Relaxed structures from a DFT study of the reaction H(g) + H* → H2(g) (abstraction by a radical) at a surface Ge atom next to Si on H-covered Si(001)-2×1

They can include metastable forms and reference structures, such as a clean host or a free molecule. Learned potentials proposed many of the starting structures, and made any amorphous part.

A slab (GeH48Si111), relaxed in r2SCAN+rVV10 with the first 64 atoms held:
160
Lattice="15.3748 0 0 0 15.3748 0 0 0 25" pbc="T T F"
H 1.922 0.789 6
H 5.766 0.789 6
H 9.609 0.789 6
H 13.453 0.789 6
H 1.922 3.055 6
H 5.766 3.055 6
H 9.609 3.055 6
H 13.453 3.055 6
H 1.922 4.633 6
H 5.766 4.633 6
H 9.609 4.633 6
H 13.453 4.633 6
H 1.922 6.899 6
H 5.766 6.899 6
H 9.609 6.899 6
H 13.453 6.899 6
H 1.922 8.476 6
H 5.766 8.476 6
H 9.609 8.476 6
H 13.453 8.476 6
H 1.922 10.742 6
H 5.766 10.742 6
H 9.609 10.742 6
H 13.453 10.742 6
H 1.922 12.32 6
H 5.766 12.32 6
H 9.609 12.32 6
H 13.453 12.32 6
H 1.922 14.586 6
H 5.766 14.586 6
H 9.609 14.586 6
H 13.453 14.586 6
Si 1.922 1.922 6.968
Si 5.766 1.922 6.968
Si 9.609 1.922 6.968
Si 13.453 1.922 6.968
Si 1.922 5.766 6.968
Si 5.766 5.766 6.968
Si 9.609 5.766 6.968
Si 13.453 5.766 6.968
Si 1.922 9.609 6.968
Si 5.766 9.609 6.968
Si 9.609 9.609 6.968
Si 13.453 9.609 6.968
Si 1.922 13.453 6.968
Si 5.766 13.453 6.968
Si 9.609 13.453 6.968
Si 13.453 13.453 6.968
Si 0 1.922 8.327
Si 3.844 1.922 8.327
Si 7.687 1.922 8.327
Si 11.531 1.922 8.327
Si 0 5.766 8.327
Si 3.844 5.766 8.327
Si 7.687 5.766 8.327
Si 11.531 5.766 8.327
Si 0 9.609 8.327
Si 3.844 9.609 8.327
Si 7.687 9.609 8.327
Si 11.531 9.609 8.327
Si 0 13.453 8.327
Si 3.844 13.453 8.327
Si 7.687 13.453 8.327
Si 11.531 13.453 8.327
Si 3.876 0 9.684
Si 7.654 0 9.684
Si 11.565 0 9.683
Si 15.342 0 9.684
Si 3.876 3.843 9.683
Si 7.655 3.844 9.684
Si 11.564 3.843 9.683
Si 15.342 3.844 9.683
Si 3.877 7.687 9.685
Si 7.654 7.687 9.685
Si 11.562 7.687 9.686
Si 15.341 7.687 9.684
Si 3.876 11.531 9.683
Si 7.655 11.531 9.685
Si 11.564 11.531 9.683
Si 15.342 11.531 9.683
Si 1.922 0 10.958
Si 9.61 0 10.957
Si 1.922 3.844 10.958
Si 9.611 3.844 10.959
Si 1.921 7.687 10.958
Si 9.607 7.687 10.962
Si 1.922 11.531 10.958
Si 9.611 11.531 10.959
Si 5.765 0 11.125
Si 13.453 0 11.125
Si 5.765 3.842 11.124
Si 13.454 3.843 11.124
Si 5.766 7.687 11.128
Si 13.452 7.687 11.126
Si 5.765 11.532 11.124
Si 13.454 11.532 11.124
Si 1.922 1.922 12.273
Si 9.61 1.921 12.273
Si 1.921 5.765 12.273
Si 9.608 5.764 12.277
Si 1.921 9.609 12.273
Si 9.608 9.61 12.277
Si 1.922 13.453 12.274
Si 9.61 13.454 12.273
Si 5.765 1.921 12.527
Si 13.453 1.922 12.527
Si 5.763 5.763 12.527
Si 13.453 5.764 12.526
Si 5.763 9.612 12.527
Si 13.453 9.611 12.526
Si 5.765 13.454 12.527
Si 13.453 13.453 12.527
Si 0.109 1.922 13.767
Si 3.734 1.922 13.767
Si 7.796 1.917 13.765
Si 11.422 1.921 13.767
Si 7.793 5.744 13.764
Si 0.108 5.765 13.767
Si 3.733 5.765 13.767
Si 11.424 5.763 13.769
Si 0.108 9.61 13.766
Si 3.733 9.61 13.767
Si 7.793 9.631 13.764
Si 11.424 9.612 13.769
Si 0.109 13.453 13.767
Si 3.734 13.453 13.767
Si 7.797 13.458 13.765
Si 11.422 13.453 13.767
Si 0.717 0 14.986
Si 3.126 0 14.987
Si 8.406 0 14.986
Si 10.814 0 14.987
Si 0.717 3.843 14.986
Si 3.125 3.843 14.987
Si 8.404 3.832 14.988
Si 10.812 3.841 14.988
Si 0.716 7.687 14.985
Si 3.125 7.687 14.986
Ge 8.401 7.687 15.023
Si 10.847 7.687 14.994
Si 0.717 11.531 14.987
Si 3.125 11.531 14.987
Si 8.404 11.543 14.988
Si 10.812 11.534 14.989
H 0.182 0 16.38
H 3.661 0.001 16.381
H 7.869 -0.001 16.379
H 11.35 0 16.38
H 0.18 3.843 16.38
H 3.661 3.844 16.381
H 7.867 3.834 16.381
H 11.349 3.84 16.382
H 0.181 7.687 16.379
H 3.66 7.688 16.38
H 11.391 7.687 16.383
H 0.181 11.53 16.38
H 3.661 11.531 16.381
H 7.866 11.541 16.381
H 11.348 11.536 16.382
H 7.848 7.686 16.456

A slab (GeH47Si111, net moment 1 μB), relaxed in r2SCAN+rVV10 with the first 64 atoms held:
159
Lattice="15.3748 0 0 0 15.3748 0 0 0 25" pbc="T T F"
H 1.922 0.789 6
H 5.766 0.789 6
H 9.609 0.789 6
H 13.453 0.789 6
H 1.922 3.055 6
H 5.766 3.055 6
H 9.609 3.055 6
H 13.453 3.055 6
H 1.922 4.633 6
H 5.766 4.633 6
H 9.609 4.633 6
H 13.453 4.633 6
H 1.922 6.899 6
H 5.766 6.899 6
H 9.609 6.899 6
H 13.453 6.899 6
H 1.922 8.476 6
H 5.766 8.476 6
H 9.609 8.476 6
H 13.453 8.476 6
H 1.922 10.742 6
H 5.766 10.742 6
H 9.609 10.742 6
H 13.453 10.742 6
H 1.922 12.32 6
H 5.766 12.32 6
H 9.609 12.32 6
H 13.453 12.32 6
H 1.922 14.586 6
H 5.766 14.586 6
H 9.609 14.586 6
H 13.453 14.586 6
Si 1.922 1.922 6.968
Si 5.766 1.922 6.968
Si 9.609 1.922 6.968
Si 13.453 1.922 6.968
Si 1.922 5.766 6.968
Si 5.766 5.766 6.968
Si 9.609 5.766 6.968
Si 13.453 5.766 6.968
Si 1.922 9.609 6.968
Si 5.766 9.609 6.968
Si 9.609 9.609 6.968
Si 13.453 9.609 6.968
Si 1.922 13.453 6.968
Si 5.766 13.453 6.968
Si 9.609 13.453 6.968
Si 13.453 13.453 6.968
Si 0 1.922 8.327
Si 3.844 1.922 8.327
Si 7.687 1.922 8.327
Si 11.531 1.922 8.327
Si 0 5.766 8.327
Si 3.844 5.766 8.327
Si 7.687 5.766 8.327
Si 11.531 5.766 8.327
Si 0 9.609 8.327
Si 3.844 9.609 8.327
Si 7.687 9.609 8.327
Si 11.531 9.609 8.327
Si 0 13.453 8.327
Si 3.844 13.453 8.327
Si 7.687 13.453 8.327
Si 11.531 13.453 8.327
Si 3.876 0 9.683
Si 7.654 0 9.683
Si 11.565 0 9.683
Si 15.342 0 9.684
Si 3.876 3.843 9.683
Si 7.657 3.844 9.685
Si 11.564 3.844 9.684
Si 15.343 3.843 9.682
Si 3.876 7.687 9.684
Si 7.654 7.687 9.685
Si 11.56 7.687 9.688
Si 15.34 7.687 9.684
Si 3.876 11.532 9.683
Si 7.656 11.53 9.685
Si 11.564 11.531 9.684
Si 15.343 11.532 9.682
Si 1.922 0 10.958
Si 9.611 0 10.955
Si 1.922 3.843 10.957
Si 9.611 3.845 10.962
Si 1.921 7.687 10.958
Si 9.605 7.687 10.966
Si 1.922 11.531 10.957
Si 9.611 11.53 10.962
Si 5.765 0 11.124
Si 13.453 0 11.125
Si 5.764 3.841 11.123
Si 13.455 3.842 11.123
Si 5.766 7.687 11.127
Si 13.451 7.687 11.127
Si 5.764 11.534 11.123
Si 13.455 11.533 11.123
Si 1.922 1.922 12.274
Si 9.61 1.92 12.272
Si 1.921 5.765 12.273
Si 9.61 5.769 12.286
Si 1.921 9.61 12.273
Si 9.61 9.606 12.286
Si 1.922 13.453 12.274
Si 9.61 13.455 12.272
Si 5.765 1.92 12.526
Si 13.453 1.922 12.527
Si 5.759 5.762 12.524
Si 13.455 5.761 12.524
Si 5.759 9.613 12.524
Si 13.455 9.614 12.524
Si 5.765 13.454 12.526
Si 13.453 13.453 12.527
Si 0.109 1.922 13.767
Si 3.734 1.922 13.767
Si 7.797 1.915 13.763
Si 11.422 1.921 13.766
Si 7.782 5.74 13.766
Si 0.109 5.764 13.766
Si 3.732 5.765 13.767
Si 11.431 5.76 13.772
Si 0.109 9.61 13.766
Si 3.732 9.61 13.767
Si 7.782 9.635 13.766
Si 11.431 9.614 13.772
Si 0.109 13.453 13.767
Si 3.734 13.453 13.767
Si 7.797 13.46 13.763
Si 11.422 13.454 13.766
Si 0.717 0 14.986
Si 3.126 0 14.987
Si 8.406 0 14.986
Si 10.814 0 14.986
Si 0.717 3.843 14.987
Si 3.125 3.843 14.987
Si 8.403 3.829 14.987
Si 10.812 3.84 14.989
Si 0.716 7.687 14.985
Si 3.125 7.687 14.986
Ge 8.409 7.687 15.008
Si 10.862 7.687 14.993
Si 0.717 11.531 14.987
Si 3.125 11.532 14.987
Si 8.403 11.546 14.987
Si 10.812 11.535 14.989
H 0.182 0 16.38
H 3.661 0 16.381
H 7.868 0 16.379
H 11.35 0 16.38
H 0.182 3.843 16.38
H 3.661 3.844 16.381
H 7.866 3.829 16.38
H 11.346 3.836 16.383
H 0.181 7.687 16.379
H 3.66 7.688 16.38
H 11.405 7.688 16.382
H 0.181 11.531 16.38
H 3.661 11.531 16.381
H 7.866 11.545 16.38
H 11.346 11.54 16.383
